Relaxed point defects in NbSeOF7 (Pnma)

Each is one defect in a periodic cell, named by the atoms that it adds and removes. Nearby atoms may have rearranged, and its site needn't be the most stable one. Unless it was free, the lattice is the bulk crystal's, which may come from another functional.

Nb in place of one F atom (F55Nb9O8Se8, charge +2), loosely relaxed in r2SCAN+rVV10:
80
Lattice="0 7.7629 -6.9472 0 7.7629 6.9472 10.9213 0 0" pbc="T T T"
F 4.375 7.073 -5.598
Nb 10.196 9.02 -5.182
F 1.105 7.985 -5.133
F 7.023 7.846 -4.844
Nb 6.858 9.75 -4.81
F 9.796 7.106 -4.731
F 3.012 9.771 -3.994
F 8.691 9.617 -3.792
O 5.292 5.771 -3.592
F 2.582 6.007 -3.579
O 5.821 9.795 -3.212
F 8.003 5.713 -2.801
F 10.804 5.661 -2.56
F 1.086 11.05 -2.293
F 4.088 7.848 -2.174
F 3.787 3.991 -2.098
Nb 3.796 5.917 -2.113
F 1.192 8.474 -2.073
F 4.082 11.6 -2
F 1.004 3.196 -1.94
Se 0.018 9.739 -1.899
Se 10.762 1.968 -1.673
F 9.448 7.69 -1.483
Se 5.476 9.721 -1.516
F 9.351 11.717 -1.504
F 6.397 3.24 -1.386
Nb 9.253 5.781 -1.428
F 9.368 3.825 -1.29
F 6.626 8.465 -1.287
Nb 9.248 13.62 -1.34
F 6.603 10.972 -1.174
F 5.287 5.872 -0.899
F 5.386 13.641 -0.907
F 2.492 6.032 -0.784
F 2.598 13.58 -0.676
O 0.262 9.907 -0.208
F 8.008 5.823 -0.003
F 2.949 9.841 -0.027
F 2.789 1.404 0.054
O 0.112 2.034 0.079
O 10.703 5.764 0.133
O 10.845 13.465 0.138
F 8.125 13.537 0.178
F 8.401 1.935 0.799
F 5.646 9.625 0.814
F 8.446 9.579 0.753
F 5.489 1.973 0.864
F 4.389 4.486 1.299
F 1.57 7.717 1.268
Nb 1.593 9.599 1.276
F 4.34 12.31 1.306
F 1.598 4.027 1.415
F 4.254 7.015 1.407
F 1.43 11.747 1.403
Nb 1.821 2.146 1.507
Se 5.455 5.81 1.722
Se 0.246 13.23 1.711
Se 5.481 13.544 1.723
Se 10.882 5.808 1.758
F 7.024 11.57 2.037
F 7.119 3.868 2.067
F 9.638 6.953 2.139
Nb 7.147 9.655 2.089
F 9.901 12.141 2.124
F 9.898 4.411 2.19
F 6.91 7.742 2.166
F 0.128 9.672 2.526
F 2.812 9.891 2.675
O 5.305 5.705 3.353
F 2.577 5.596 3.485
O 5.572 9.759 3.478
F 8.335 9.63 3.56
F 7.947 6.066 4.307
F 10.756 5.997 4.432
F 3.908 7.689 4.67
Nb 3.848 5.777 4.88
F 0.983 8.486 4.99
Se 5.301 9.739 5.095
F 6.435 8.509 5.555
F 9.464 7.79 5.931

Nb in place of one F atom (F55Nb9O8Se8, charge +3, atomic moments summing to 0.9 μB), loosely relaxed in r2SCAN+rVV10:
80
Lattice="0 7.7629 -6.9472 0 7.7629 6.9472 10.9213 0 0" pbc="T T T"
F 4.381 7.109 -5.622
Nb 10.123 9.003 -5.37
F 1.112 8.019 -5.233
F 9.783 7.115 -4.856
F 7.116 7.89 -4.864
Nb 6.841 9.778 -4.83
F 2.961 9.745 -4.039
F 8.806 9.667 -3.912
O 5.285 5.828 -3.595
F 2.572 6.057 -3.583
O 5.87 9.8 -3.22
F 7.974 5.749 -2.821
F 10.755 5.746 -2.574
F 4.081 7.894 -2.179
F 0.939 10.97 -2.201
F 1.038 3.184 -2.081
F 3.785 4.036 -2.121
Nb 3.782 5.961 -2.111
F 1.006 8.479 -2.11
F 4.094 11.578 -2.022
Se 10.817 9.714 -1.608
Se 5.514 9.728 -1.51
F 6.408 3.247 -1.38
F 9.411 3.806 -1.365
Nb 9.205 5.756 -1.427
F 9.295 11.696 -1.362
F 9.348 7.676 -1.346
F 6.662 8.472 -1.294
Nb 9.214 13.608 -1.299
F 6.644 10.976 -1.188
F 5.275 5.919 -0.902
F 5.384 13.609 -0.908
F 2.474 6.073 -0.784
F 2.598 13.563 -0.669
F 2.82 1.546 -0.13
O 0.152 2.049 -0.05
F 7.975 5.689 0.005
O 0.228 9.778 -0.006
F 2.927 9.868 0.05
O 10.691 5.753 0.121
O 10.875 13.366 0.165
F 8.128 13.557 0.242
F 8.362 1.969 0.684
F 8.447 9.618 0.693
F 5.649 9.644 0.775
F 5.441 1.999 0.89
F 4.375 4.507 1.285
F 4.314 12.335 1.331
Nb 1.893 2.134 1.391
F 1.629 3.999 1.353
F 4.236 7.036 1.411
F 1.615 7.745 1.379
Nb 1.716 9.616 1.465
F 1.497 11.682 1.522
Se 5.441 5.83 1.714
Se 10.86 5.785 1.743
Se 0.224 13.208 1.749
Se 5.469 13.566 1.723
F 7.012 11.581 2.02
F 7.188 3.878 2.081
F 9.6 6.908 2.138
F 6.919 7.762 2.115
Nb 7.168 9.669 2.056
F 9.908 4.357 2.157
F 9.87 12.138 2.178
F 0.177 9.684 2.635
F 2.93 9.757 2.859
O 5.3 5.711 3.343
F 2.564 5.564 3.495
F 8.384 9.637 3.5
O 5.621 9.763 3.466
F 7.922 6.075 4.351
F 10.714 5.942 4.47
F 3.914 7.666 4.672
Nb 3.843 5.759 4.883
F 1.012 8.459 4.901
Se 5.323 9.748 5.074
Se 10.806 9.725 5.161
F 6.443 8.517 5.564
F 9.535 7.749 6.062

Nb in place of one O atom (F56Nb9O7Se8, charge +3), loosely relaxed in r2SCAN+rVV10:
80
Lattice="0 7.7629 -6.9472 0 7.7629 6.9472 10.9213 0 0" pbc="T T T"
F 4.276 6.913 -5.612
F 1.787 7.974 -5.443
Se 0.041 6.034 -5.178
Nb 7.128 9.626 -4.976
F 6.945 7.707 -4.865
F 9.853 7.278 -4.711
F 0.099 10.013 -4.515
F 2.783 10.299 -4.203
O 5.274 5.618 -3.645
F 2.515 5.676 -3.536
O 5.601 9.728 -3.536
F 8.358 9.65 -3.519
F 7.87 5.66 -2.751
F 10.654 5.967 -2.389
F 1.119 3.155 -2.257
F 3.935 7.668 -2.321
F 3.963 3.818 -2.126
Nb 3.796 5.758 -2.133
F 3.882 11.683 -2.016
Se 5.512 9.64 -1.898
Se 5.386 1.929 -1.682
F 6.635 8.339 -1.642
Se 10.524 10.064 -1.479
F 6.686 10.855 -1.498
F 6.544 3.172 -1.366
Nb 9.078 5.695 -1.374
F 0.659 8.402 -1.408
Nb 9.225 13.653 -1.332
F 9.502 3.891 -1.079
F 9.181 7.697 -1.053
F 1.076 10.984 -1.048
F 5.318 5.812 -0.948
F 9.454 11.57 -0.913
F 5.33 13.635 -0.923
F 2.512 5.811 -0.771
F 2.499 13.687 -0.749
O 0.297 1.76 -0.224
F 3.206 9.625 -0.18
F 2.881 2.449 -0.016
F 8.031 13.519 0.102
O 10.707 13.841 0.141
F 8.003 5.764 0.161
O 10.736 6.233 0.246
Nb 10.504 8.41 0.51
F 8.419 1.801 0.612
F 5.615 1.827 0.737
F 5.922 9.445 0.733
F 1.115 4.148 1.014
F 8.703 9.253 0.956
Nb 1.885 10.014 1.059
F 1.489 7.939 1.199
F 4.394 12.142 1.233
F 4.248 4.574 1.29
F 1.585 11.86 1.324
Nb 1.645 2.074 1.351
F 4.338 7.09 1.356
Se 5.421 5.778 1.708
Se 5.459 13.463 1.676
Se 0.193 5.657 1.8
F 7 3.784 1.933
F 7.221 11.438 1.876
F 9.746 4.669 2.027
F 0.029 9.758 2.056
F 9.877 12.513 2.182
F 10.11 7.275 2.348
F 7.107 7.655 2.327
Nb 7.042 9.576 2.27
F 2.737 9.659 2.669
O 5.247 5.743 3.343
F 2.525 5.822 3.424
F 8.443 9.726 3.549
O 5.611 9.743 3.571
F 7.991 5.491 4.292
F 10.712 5.445 4.48
F 1.067 8.381 4.568
F 3.975 7.785 4.768
Nb 3.803 5.838 4.854
Se 0.025 9.648 5.108
F 9.254 7.748 5.375
F 6.548 8.441 5.498

Nb in place of one Se atom (F56Nb9O8Se7, charge +1), loosely relaxed in r2SCAN+rVV10:
80
Lattice="0 7.7629 -6.9472 0 7.7629 6.9472 10.9213 0 0" pbc="T T T"
F 1.505 7.786 -5.66
F 4.368 7.116 -5.627
Se 5.487 5.872 -5.172
F 9.795 7.031 -4.839
F 6.912 7.771 -4.67
Nb 7.025 9.701 -4.708
F 0.078 9.709 -4.467
F 2.911 9.706 -4.247
O 5.249 5.915 -3.541
F 2.574 6.159 -3.474
F 8.251 9.703 -3.256
O 5.542 9.704 -3.173
F 7.97 5.853 -2.801
F 10.778 5.795 -2.62
F 1.129 8.442 -2.375
F 1.13 10.965 -2.373
F 1.106 3.204 -2.182
F 3.836 3.968 -2.194
Nb 3.793 5.865 -2.061
F 3.979 7.89 -1.889
Se 0.029 9.704 -1.922
F 3.977 11.515 -1.897
Se 5.431 1.937 -1.653
F 9.369 3.911 -1.396
Nb 9.252 5.839 -1.442
F 9.458 7.764 -1.398
Nb 5.152 9.702 -1.423
F 9.457 11.647 -1.39
Nb 9.251 13.572 -1.44
F 6.523 3.205 -1.207
F 6.395 8.354 -1.002
F 6.387 11.053 -0.991
F 5.303 5.845 -0.881
F 5.307 13.564 -0.883
F 2.514 5.849 -0.706
F 2.517 13.554 -0.702
O 0.414 9.701 -0.314
F 3.277 9.706 -0.297
O 0.14 1.947 -0.158
F 2.861 1.953 -0.119
F 8.03 5.849 0.01
F 8.035 13.565 0.016
O 10.748 5.819 0.053
O 10.752 13.599 0.053
F 8.36 9.693 0.735
F 8.306 1.936 0.884
F 5.517 1.933 1.039
F 5.521 9.691 0.959
F 1.726 7.793 1.093
F 1.731 11.612 1.095
Nb 1.801 9.703 1.185
Nb 1.635 1.947 1.329
F 1.5 3.871 1.29
F 4.364 4.518 1.323
F 4.342 7.024 1.412
F 4.349 12.372 1.409
Se 0.028 5.838 1.677
Se 0.031 13.577 1.677
Se 5.482 5.763 1.776
F 9.792 4.619 2.102
F 9.869 7.149 2.06
Nb 7.122 9.695 2.127
F 9.874 12.262 2.055
F 6.932 7.783 2.188
F 6.934 11.607 2.182
F 6.914 3.867 2.269
F 0.387 9.705 2.423
F 3.167 9.696 2.455
O 5.248 5.717 3.407
F 2.57 5.502 3.471
F 8.412 9.696 3.503
O 5.687 9.699 3.678
F 7.965 5.793 4.152
F 10.776 5.844 4.325
F 3.839 7.673 4.756
F 1.113 8.46 4.768
Nb 3.793 5.775 4.887
Se 10.892 9.711 5.16
F 9.376 7.737 5.55
F 6.53 8.436 5.738

Se in place of one F atom (F55Nb8O8Se9, charge +1), loosely relaxed in r2SCAN+rVV10:
80
Lattice="0 7.7629 -6.9472 0 7.7629 6.9472 10.9213 0 0" pbc="T T T"
Se 1.649 7.138 -6.234
F 4.387 7.078 -5.713
Se 10.864 5.872 -4.852
F 7.039 7.687 -4.939
Nb 7.12 9.618 -4.895
F 2.839 9.128 -4.558
F 0.086 9.639 -4.524
F 9.861 7.211 -4.432
O 5.245 5.92 -3.589
F 8.369 9.609 -3.459
F 2.524 5.772 -3.45
O 5.656 9.408 -3.406
F 7.886 5.848 -2.575
F 4.129 11.482 -2.599
F 10.697 5.762 -2.431
F 1.064 10.887 -2.301
F 1.073 3.36 -2.24
F 4.027 3.826 -2.24
F 0.966 8.389 -2.218
Nb 3.812 5.731 -2.047
F 3.866 7.661 -1.969
Se 5.46 9.58 -1.784
Se 10.834 9.695 -1.782
F 6.636 10.827 -1.495
F 6.597 3.029 -1.421
Nb 9.306 13.769 -1.388
F 9.328 3.891 -1.27
F 6.557 8.332 -1.273
Nb 9.172 5.821 -1.229
F 9.342 7.736 -1.208
F 9.569 11.9 -1.098
F 2.536 12.836 -0.998
F 5.363 5.699 -0.901
F 5.33 13.29 -0.937
F 2.55 5.591 -0.674
O 0.153 2.102 -0.23
F 2.84 2.23 -0.174
O 0.189 9.724 -0.171
F 2.894 9.945 -0.1
F 8.156 13.879 0.094
O 10.736 5.827 0.22
F 8.03 5.736 0.266
O 10.863 14.054 0.371
F 8.417 1.914 0.704
F 8.384 9.834 0.705
F 5.609 1.901 0.857
F 5.584 9.733 0.872
Nb 1.555 2.085 1.219
F 4.404 7.07 1.257
F 1.574 7.926 1.314
Nb 1.66 9.854 1.33
F 1.352 11.77 1.299
F 4.372 4.558 1.398
F 4.277 12.332 1.412
F 1.621 3.957 1.592
Se 5.526 5.82 1.694
Se 5.469 13.552 1.742
Se 0.105 5.951 1.827
F 7.062 7.764 1.974
F 9.485 12.538 1.974
Nb 7.101 9.692 2.054
F 6.946 3.773 2.208
F 9.877 7.188 2.241
F 6.871 11.605 2.25
F 9.969 4.678 2.375
F 0.125 9.825 2.523
F 2.921 9.902 2.702
F 2.645 5.88 3.323
O 5.361 5.936 3.331
O 5.613 9.474 3.549
F 8.338 9.672 3.498
F 8.099 5.869 4.17
F 0.052 6.014 4.625
Nb 3.874 5.6 4.747
F 1.11 8.62 4.713
F 3.803 7.494 5.135
Se 10.871 9.856 5.057
Se 5.438 9.551 5.179
F 9.461 7.931 5.542
F 6.547 8.279 5.606

Se in place of one F atom (F55Nb8O8Se9, charge +3), loosely relaxed in r2SCAN+rVV10:
80
Lattice="0 7.7629 -6.9472 0 7.7629 6.9472 10.9213 0 0" pbc="T T T"
F 4.406 6.946 -5.94
F 1.796 7.918 -5.306
Nb 7.101 9.792 -4.861
F 9.795 7.095 -4.839
F 6.921 7.892 -4.785
F 0.072 9.624 -4.355
F 2.515 5.738 -3.726
O 5.209 5.869 -3.738
F 8.084 9.768 -3.256
F 3.75 11.709 -3.254
O 5.408 9.666 -3.011
Se 3.568 9.856 -2.995
F 7.987 5.827 -2.778
F 10.785 5.749 -2.633
F 3.686 7.809 -2.491
Nb 3.713 5.777 -2.275
F 1.086 10.892 -2.252
F 3.904 3.892 -2.186
F 1.121 3.161 -2.143
F 1.075 8.424 -2.114
Se 10.861 9.683 -1.696
Se 5.418 1.954 -1.621
F 9.438 3.791 -1.493
Nb 9.276 5.739 -1.436
F 9.438 11.712 -1.354
Nb 9.283 13.63 -1.438
F 9.465 7.648 -1.25
F 5.137 13.053 -1.284
F 6.502 3.233 -1.182
F 5.234 6.111 -1.155
F 6.891 8.417 -1.211
Se 5.645 9.584 -1.195
F 6.683 10.929 -1.157
F 2.437 13 -1.192
F 2.46 5.904 -0.907
O 0.058 1.941 -0.221
O 0.241 9.778 -0.097
F 8.013 5.624 -0.019
F 8.044 13.67 0.001
F 2.895 1.999 0.085
O 10.748 5.605 0.087
F 3.035 9.687 0.088
O 10.793 13.684 0.07
F 8.361 2.12 0.743
F 5.838 9.706 0.934
F 8.586 9.803 0.954
F 4.344 4.81 1.128
F 4.497 7.322 1.071
Nb 1.344 1.926 1.159
F 5.398 2.02 1.237
F 1.418 7.776 1.243
F 4.44 12.203 1.225
Nb 1.696 9.663 1.426
F 1.521 11.571 1.431
Se 5.51 6.006 1.57
Se 5.512 13.512 1.603
F 1.727 3.69 1.741
Se 10.884 5.769 1.715
Se 10.902 13.576 1.707
F 9.704 7.003 1.995
F 9.738 12.329 2.006
F 9.801 4.482 2.174
F 7.102 7.812 2.155
F 6.786 3.908 2.317
Nb 7.312 9.712 2.305
F 6.989 11.594 2.331
F 0.17 9.646 2.687
F 2.924 9.544 2.833
O 5.189 6.115 3.19
F 2.505 6.215 3.164
O 5.74 9.596 3.722
F 8.477 9.662 3.763
F 7.98 5.856 4.176
F 10.795 5.887 4.314
Nb 3.703 5.942 4.592
F 1.115 8.434 4.84
Se 10.865 9.686 4.989
F 3.77 7.724 5.17
F 9.439 7.813 5.532
F 6.492 8.477 5.905

Se in place of one F atom (F55Nb8O8Se9, charge -1), loosely relaxed in r2SCAN+rVV10:
80
Lattice="0 7.7629 -6.9472 0 7.7629 6.9472 10.9213 0 0" pbc="T T T"
Se 1.789 7.514 -5.92
F 4.64 7.015 -5.756
F 7.119 7.737 -4.996
F 9.741 7.057 -4.898
Nb 7.143 9.662 -4.841
F 0.109 9.763 -4.395
F 2.941 10.046 -4.185
F 2.576 5.714 -3.553
O 5.312 5.913 -3.563
O 5.666 9.371 -3.351
F 8.366 9.556 -3.397
F 7.972 6.177 -2.736
F 10.782 6.014 -2.549
F 1.012 3.36 -2.358
F 4.033 3.76 -2.386
F 4.141 11.547 -2.406
F 1.099 11.09 -2.26
Nb 3.794 5.654 -2.107
F 1.169 8.571 -2.129
F 3.862 7.584 -1.981
Se 0.003 9.821 -1.816
Se 10.871 2.112 -1.745
Se 5.424 9.543 -1.738
F 9.327 11.715 -1.671
F 9.239 4.019 -1.632
F 6.567 3.029 -1.404
Nb 9.251 5.938 -1.376
F 6.614 10.764 -1.412
Nb 9.291 13.636 -1.349
F 9.429 7.857 -1.171
F 6.483 8.273 -1.187
F 5.377 13.387 -0.968
F 5.301 5.579 -0.903
F 2.51 5.507 -0.768
F 2.559 13.066 -0.834
O 0.141 2.369 -0.153
O 0.204 9.931 -0.185
F 2.938 9.842 -0.115
F 2.875 2.574 -0.04
F 7.953 5.797 0.012
F 7.932 13.458 -0.017
O 10.656 5.697 0.101
O 10.618 13.268 0.146
F 8.383 2.116 0.729
F 8.423 9.875 0.805
F 5.597 1.954 0.96
F 1.512 7.788 1.008
F 5.64 9.768 0.968
F 4.39 7.051 1.203
Nb 1.671 9.686 1.305
Nb 1.669 2.084 1.375
F 4.329 4.55 1.436
F 4.489 12.285 1.394
F 1.622 11.602 1.49
F 1.293 4.139 1.555
Se 5.494 5.802 1.707
Se 10.899 5.81 1.74
Se 5.661 13.507 1.791
Se 10.874 13.523 1.783
F 7.022 7.717 1.903
F 9.737 7.119 1.988
Nb 7.155 9.624 2.148
F 9.71 4.646 2.243
F 9.591 12.339 2.25
F 6.92 3.799 2.373
F 0.151 9.593 2.474
F 6.947 11.507 2.518
F 2.951 9.466 2.657
O 5.312 5.97 3.331
F 2.622 5.881 3.385
O 5.646 9.35 3.626
F 8.364 9.409 3.591
F 8.009 6.171 4.251
F 10.789 5.995 4.379
Nb 3.849 5.671 4.815
F 1.15 8.647 4.908
F 3.852 7.589 5.103
Se 5.412 9.53 5.24
F 6.519 8.301 5.78
F 9.52 7.764 5.927

Se in place of one F atom (F55Nb8O8Se9, charge -3), relaxed in r2SCAN+rVV10:
80
Lattice="0 7.7629 -6.9472 0 7.7629 6.9472 10.9213 0 0" pbc="T T T"
F 1.33 7.733 -5.787
F 4.396 7.069 -5.559
Se 5.553 5.822 -5.168
F 9.805 7.086 -4.909
F 7.095 7.744 -4.898
Nb 7.203 9.698 -4.866
F 0.026 9.706 -4.425
Se 3.168 9.687 -3.939
O 5.335 5.82 -3.537
F 2.645 5.929 -3.482
F 8.524 9.69 -3.495
O 5.943 9.718 -3.21
F 7.993 5.917 -2.831
F 10.793 5.898 -2.628
F 1.017 3.219 -2.255
F 3.868 3.826 -2.083
F 1.042 8.425 -2.099
F 1.043 10.987 -2.116
Nb 3.864 5.782 -2.025
F 4.019 7.711 -1.791
Se 10.823 9.709 -1.784
F 4.003 11.684 -1.807
Se 5.339 1.928 -1.686
Se 5.53 9.709 -1.621
F 9.275 3.934 -1.496
Nb 9.27 5.873 -1.439
F 9.329 7.829 -1.425
F 9.328 11.587 -1.438
Nb 9.272 13.543 -1.443
F 6.51 3.176 -1.318
F 6.648 8.456 -1.129
F 6.632 10.974 -1.12
F 5.409 5.68 -0.856
F 5.399 13.709 -0.861
F 2.565 13.653 -0.659
F 2.571 5.743 -0.649
O 10.917 1.943 -0.254
F 2.76 1.937 -0.216
O 0.087 9.717 -0.145
F 2.811 9.713 -0.13
F 8.055 5.883 0.026
O 10.759 5.853 0.026
F 8.052 13.532 0.018
O 10.754 13.559 0.03
F 8.38 1.93 0.613
F 8.334 9.698 0.779
F 5.615 1.936 0.974
F 5.495 9.696 0.969
F 1.339 3.913 1.169
Nb 1.585 9.711 1.323
Nb 1.618 1.941 1.354
F 4.405 4.545 1.393
F 4.392 7.039 1.372
F 1.555 7.755 1.353
F 1.557 11.668 1.359
F 4.393 12.34 1.37
Se 0.081 5.777 1.652
Se 0.079 13.642 1.657
Se 5.557 5.798 1.781
F 7.11 3.892 2.041
F 9.807 4.571 2.034
F 9.879 7.056 2.085
F 7.01 7.734 2.106
F 7.013 11.656 2.106
F 9.876 12.366 2.092
Nb 7.034 9.694 2.154
F 0.028 9.713 2.459
F 2.861 9.704 2.717
F 2.645 5.717 3.448
O 5.339 5.804 3.411
O 5.536 9.693 3.626
F 8.238 9.696 3.624
F 7.995 5.74 4.115
F 10.799 5.752 4.319
F 1.013 8.438 4.677
Nb 3.859 5.851 4.912
F 3.868 7.807 4.861
Se 10.787 9.709 5.088
F 9.282 7.717 5.441
F 6.508 8.442 5.629

Se in place of one F atom (F55Nb8O8Se9, charge +2, atomic moments summing to 0.7 μB), loosely relaxed in r2SCAN+rVV10:
80
Lattice="0 7.7629 -6.9472 0 7.7629 6.9472 10.9213 0 0" pbc="T T T"
Se 1.638 6.998 -6.25
F 4.334 7.019 -5.782
F 6.982 7.733 -4.961
Nb 7.097 9.659 -4.888
Se 10.851 5.715 -4.755
F 2.795 9.036 -4.742
F 0.201 9.525 -4.667
F 9.861 7.087 -4.451
O 5.205 5.969 -3.595
F 8.356 9.596 -3.46
F 2.475 5.772 -3.398
O 5.608 9.47 -3.404
F 7.845 5.788 -2.578
F 10.644 5.705 -2.483
F 3.985 11.538 -2.466
F 1.088 3.361 -2.323
F 4.056 3.833 -2.281
F 1.018 10.908 -2.33
F 0.942 8.409 -2.23
Nb 3.805 5.727 -2.032
F 3.835 7.65 -1.923
Se 5.45 9.587 -1.772
Se 10.81 9.708 -1.775
F 6.655 3.065 -1.473
F 6.616 10.842 -1.485
Nb 9.255 13.792 -1.4
F 9.358 3.864 -1.277
F 6.562 8.335 -1.31
Nb 9.12 5.784 -1.229
F 9.326 7.686 -1.231
F 9.517 11.922 -1.146
F 5.35 5.692 -0.872
F 5.38 13.32 -0.931
F 2.57 13.118 -0.848
F 2.557 5.51 -0.65
O 0.228 2.183 -0.259
F 2.871 2.195 -0.278
O 0.188 9.751 -0.17
F 2.897 9.972 -0.119
O 10.702 5.826 0.21
F 8.234 13.861 0.174
F 7.981 5.67 0.255
O 0.02 13.921 0.432
F 8.408 1.988 0.726
F 8.375 9.842 0.688
F 5.595 1.978 0.851
F 5.582 9.727 0.859
Nb 1.629 2.285 1.136
F 1.577 7.887 1.236
F 4.391 7.061 1.266
Nb 1.689 9.807 1.316
F 4.385 4.555 1.428
F 1.372 11.732 1.36
F 4.294 12.293 1.435
F 1.768 4.07 1.637
Se 5.53 5.83 1.687
Se 5.453 13.545 1.746
Se 0.062 6.002 1.815
F 7.035 7.747 1.931
Nb 7.098 9.68 2.043
F 9.503 12.397 2.066
F 9.806 7.207 2.216
F 6.937 3.815 2.26
F 6.87 11.589 2.273
F 9.979 4.688 2.379
F 0.161 9.759 2.533
F 2.95 9.809 2.683
O 5.348 5.949 3.336
F 2.615 5.932 3.404
F 8.368 9.61 3.462
O 5.644 9.445 3.554
F 8.027 5.977 4.182
F 0.012 6.036 4.645
F 1.136 8.617 4.725
Nb 3.926 5.682 4.758
Se 10.903 9.861 5.016
F 3.857 7.576 5.153
Se 5.488 9.58 5.183
F 6.599 8.32 5.646
F 9.521 7.938 5.663

Se in place of one F atom (F55Nb8O8Se9, charge -2, atomic moments summing to 0.9 μB), loosely relaxed in r2SCAN+rVV10:
80
Lattice="0 7.7629 -6.9472 0 7.7629 6.9472 10.9213 0 0" pbc="T T T"
F 1.312 7.732 -5.793
F 4.386 7.062 -5.562
Se 5.53 5.809 -5.173
F 9.804 7.113 -4.914
F 7.074 7.754 -4.861
Nb 7.213 9.696 -4.852
F 0.042 9.707 -4.41
Se 3.191 9.689 -3.976
O 5.319 5.812 -3.542
F 2.621 5.922 -3.47
F 8.55 9.684 -3.497
O 5.969 9.712 -3.178
F 7.974 5.963 -2.803
F 10.771 5.904 -2.633
F 1.031 3.222 -2.264
F 3.876 3.835 -2.093
F 1.07 8.418 -2.116
F 1.067 10.996 -2.131
Nb 3.854 5.783 -2.024
F 4.057 7.709 -1.827
Se 10.869 9.708 -1.814
F 4.037 11.683 -1.832
Se 5.343 1.921 -1.665
Se 5.558 9.707 -1.591
F 9.273 3.961 -1.491
Nb 9.258 5.881 -1.44
F 9.371 7.818 -1.387
F 9.369 11.601 -1.392
Nb 9.257 13.538 -1.444
F 6.504 3.169 -1.282
F 6.656 8.446 -1.099
F 6.644 10.977 -1.096
F 5.396 5.678 -0.857
F 5.378 13.712 -0.859
F 2.557 5.769 -0.656
F 2.544 13.632 -0.667
O 10.911 1.942 -0.268
F 2.747 1.941 -0.236
O 0.129 9.713 -0.169
F 2.848 9.716 -0.124
O 10.742 5.834 0.013
F 8.038 5.889 0.016
F 8.032 13.532 0.006
O 10.733 13.586 0.016
F 8.389 1.929 0.636
F 8.353 9.695 0.805
F 5.628 1.933 0.995
F 5.507 9.694 0.983
F 1.318 3.917 1.161
Nb 1.622 1.943 1.344
F 1.535 7.781 1.305
Nb 1.604 9.715 1.309
F 1.534 11.65 1.299
F 4.399 4.554 1.382
F 4.377 7.053 1.368
F 4.377 12.327 1.368
Se 0.071 5.748 1.642
Se 0.07 13.674 1.644
Se 5.535 5.813 1.775
F 9.802 4.544 2.018
F 7.088 3.877 2.083
F 9.877 7.031 2.074
F 6.996 7.731 2.135
F 6.996 11.657 2.132
F 9.876 12.392 2.076
Nb 7.044 9.694 2.172
F 0.048 9.718 2.436
F 2.873 9.712 2.687
O 5.319 5.809 3.405
F 2.62 5.713 3.456
F 8.25 9.698 3.642
O 5.542 9.69 3.65
F 7.975 5.699 4.139
F 10.771 5.746 4.311
F 1.027 8.436 4.665
F 3.867 7.796 4.842
Nb 3.842 5.846 4.912
Se 10.806 9.71 5.072
F 9.276 7.694 5.445
F 6.504 8.433 5.657

Se in place of one O atom (F56Nb8O7Se9, charge +2), loosely relaxed in r2SCAN+rVV10:
80
Lattice="0 7.7629 -6.9472 0 7.7629 6.9472 10.9213 0 0" pbc="T T T"
F 4.263 7.084 -5.602
F 1.586 7.743 -5.445
Nb 7.084 9.723 -4.894
F 9.789 7.103 -4.823
F 6.948 7.803 -4.837
F 0.25 9.74 -4.273
F 2.992 9.749 -4.103
O 5.261 5.793 -3.611
F 2.561 5.566 -3.514
O 5.601 9.708 -3.417
F 8.309 9.793 -3.447
F 7.905 5.159 -2.769
F 10.756 5.644 -2.585
F 3.843 7.681 -2.186
F 3.898 11.772 -2.244
F 4.048 3.821 -2.053
Nb 3.788 5.765 -2.079
Se 10.494 9.811 -1.988
F 1.239 3.128 -1.897
F 9.034 7.498 -1.93
F 0.681 8.441 -1.849
Se 5.385 9.734 -1.791
F 0.885 10.898 -1.786
Se 0.059 1.89 -1.598
Se 5.428 1.929 -1.534
Nb 9.176 5.626 -1.492
F 6.51 8.488 -1.362
F 6.509 10.992 -1.399
F 9.327 11.523 -1.384
Nb 9.251 13.562 -1.445
F 6.594 3.16 -1.257
F 9.518 3.759 -1.112
F 5.333 5.817 -0.931
F 5.313 13.651 -0.936
F 2.51 13.665 -0.762
F 2.519 5.768 -0.712
F 2.699 9.657 -0.073
O 0.214 1.761 0.029
F 2.982 1.837 -0.002
F 8.026 5.831 -0.002
O 10.68 6 0.04
F 8.019 13.407 -0.024
O 10.704 13.639 0.064
Se 10.122 9.079 0.243
F 8.375 1.917 0.71
F 5.56 1.934 0.823
F 5.719 9.776 0.9
F 8.839 10.175 0.853
F 1.433 11.561 1.188
F 1.559 3.805 1.25
F 4.302 4.702 1.345
F 4.442 7.231 1.27
F 4.337 12.319 1.29
Nb 1.765 1.897 1.442
F 1.545 7.875 1.438
Se 0.032 5.744 1.637
Nb 1.856 9.757 1.602
Se 5.493 5.906 1.704
Se 5.429 13.616 1.707
Se 10.911 13.618 1.699
F 7.401 8.026 1.844
F 6.903 3.876 2.044
F 9.818 4.477 1.952
F 7.106 11.683 1.998
F 9.789 12.351 2.071
F 9.878 6.978 2.272
Nb 6.99 9.819 2.348
F 0.326 9.807 2.766
F 3.211 9.849 2.845
O 5.316 5.989 3.331
F 2.589 6.058 3.374
F 8.48 9.851 3.52
O 5.686 9.676 3.704
F 8 5.715 4.122
F 10.787 5.579 4.381
Nb 3.793 5.922 4.833
F 3.997 7.869 4.858
F 1.161 8.376 4.898
F 9.302 7.697 5.47
F 6.564 8.432 5.692
